Relaxed structures: Rb3Li2I5

In Rb3Li2I5, every Li atom was replaced by Na, K or Ag. Each began in the structure of Rb3Li2I5, and the atoms and the lattice relaxed within its symmetry.

Rb3Li2I5 (Immm), relaxed in LDA (SIESTA):
{"group": "Immm", "cell": {"a": 4.326, "b": 5.887, "c": 26.603}, "sites": [["I", "2c", 0, 0, 0.5], ["I", "4i", 0, 0, 0.2801], ["I", "4j", 0, 0.5, 0.3896], ["Li", "4j", 0, 0.5, 0.2854], ["Rb", "2a", 0, 0, 0], ["Rb", "4j", 0, 0.5, 0.1131]]}

Rb3Na2I5 (Immm), relaxed in r2SCAN (our DFT code):
{"group": "Immm", "cell": {"a": 4.572, "b": 6.327, "c": 28.923}, "sites": [["I", "2d", 0, 0.5, 0], ["I", "4i", 0, 0, 0.1059], ["I", "4j", 0, 0.5, 0.2129], ["Na", "4i", 0, 0, 0.2132], ["Rb", "2b", 0, 0.5, 0.5], ["Rb", "4i", 0, 0, 0.3919]]}

Rb3Na2I5 (Immm), relaxed in PBEsol (our DFT code):
{"group": "Immm", "cell": {"a": 4.49, "b": 6.242, "c": 28.594}, "sites": [["I", "2d", 0, 0.5, 0], ["I", "4i", 0, 0, 0.1048], ["I", "4j", 0, 0.5, 0.2116], ["Na", "4i", 0, 0, 0.2127], ["Rb", "2b", 0, 0.5, 0.5], ["Rb", "4i", 0, 0, 0.3927]]}

Rb3Na2I5 (Immm), relaxed in r2SCAN+D3(BJ)-ATM (our DFT code):
{"group": "Immm", "cell": {"a": 4.516, "b": 6.271, "c": 28.733}, "sites": [["I", "2b", 0, 0.5, 0.5], ["I", "4i", 0, 0, 0.3942], ["I", "4j", 0, 0.5, 0.2875], ["Na", "4i", 0, 0, 0.287], ["Rb", "2d", 0, 0.5, 0], ["Rb", "4i", 0, 0, 0.1079]]}

Rb3Na2I5 (Immm), relaxed in LDA (SIESTA):
{"group": "Immm", "cell": {"a": 4.308, "b": 6.046, "c": 27.961}, "sites": [["I", "2d", 0, 0.5, 0], ["I", "4i", 0, 0, 0.1039], ["I", "4j", 0, 0.5, 0.21], ["Na", "4i", 0, 0, 0.2122], ["Rb", "2b", 0, 0.5, 0.5], ["Rb", "4i", 0, 0, 0.3937]]}

Rb3K2I5 (Immm), unstable to distortion according to a learned potential, relaxed in PBEsol (our DFT code):
{"group": "Immm", "cell": {"a": 4.528, "b": 6.639, "c": 29.634}, "sites": [["I", "2c", 0, 0, 0.5], ["I", "4i", 0, 0, 0.298], ["I", "4j", 0, 0.5, 0.4027], ["K", "4j", 0, 0.5, 0.2896], ["Rb", "2a", 0, 0, 0], ["Rb", "4j", 0, 0.5, 0.0999]]}

Rb3K2I5 (Immm), unstable to distortion according to a learned potential, relaxed in r2SCAN+D3(BJ)-ATM (our DFT code):
{"group": "Immm", "cell": {"a": 4.542, "b": 6.665, "c": 29.966}, "sites": [["I", "2c", 0, 0, 0.5], ["I", "4i", 0, 0, 0.2976], ["I", "4j", 0, 0.5, 0.4021], ["K", "4j", 0, 0.5, 0.2896], ["Rb", "2a", 0, 0, 0], ["Rb", "4j", 0, 0.5, 0.1003]]}

Rb3K2I5 (Immm), unstable to distortion according to a learned potential, relaxed in LDA (SIESTA):
{"group": "Immm", "cell": {"a": 4.297, "b": 6.379, "c": 29.026}, "sites": [["I", "2c", 0, 0, 0.5], ["I", "4i", 0, 0, 0.2996], ["I", "4j", 0, 0.5, 0.402], ["K", "4j", 0, 0.5, 0.2893], ["Rb", "2a", 0, 0, 0], ["Rb", "4j", 0, 0.5, 0.1]]}

Rb3Ag2I5 (Immm), unstable to distortion according to a learned potential, relaxed in PBEsol (our DFT code) (doubtful: two programs disagree under PBEsol):
{"group": "Immm", "cell": {"a": 4.543, "b": 6.185, "c": 26.908}, "sites": [["Ag", "4i", 0, 0, 0.2132], ["I", "2d", 0, 0.5, 0], ["I", "4i", 0, 0, 0.1105], ["I", "4j", 0, 0.5, 0.2243], ["Rb", "2b", 0, 0.5, 0.5], ["Rb", "4i", 0, 0, 0.3828]]}

Rb3Ag2I5 (Immm), unstable to distortion according to a learned potential, relaxed in r2SCAN+D3(BJ)-ATM (our DFT code):
{"group": "Immm", "cell": {"a": 4.531, "b": 6.272, "c": 27.303}, "sites": [["Ag", "4i", 0, 0, 0.2132], ["I", "2d", 0, 0.5, 0], ["I", "4i", 0, 0, 0.1102], ["I", "4j", 0, 0.5, 0.2216], ["Rb", "2b", 0, 0.5, 0.5], ["Rb", "4i", 0, 0, 0.3848]]}

Rb3Ag2I5 (Immm), unstable to distortion according to a learned potential, relaxed in LDA (SIESTA):
{"group": "Immm", "cell": {"a": 4.343, "b": 5.923, "c": 26.775}, "sites": [["Ag", "4i", 0, 0, 0.2098], ["I", "2d", 0, 0.5, 0], ["I", "4i", 0, 0, 0.1071], ["I", "4j", 0, 0.5, 0.2217], ["Rb", "2b", 0, 0.5, 0.5], ["Rb", "4i", 0, 0, 0.3842]]}
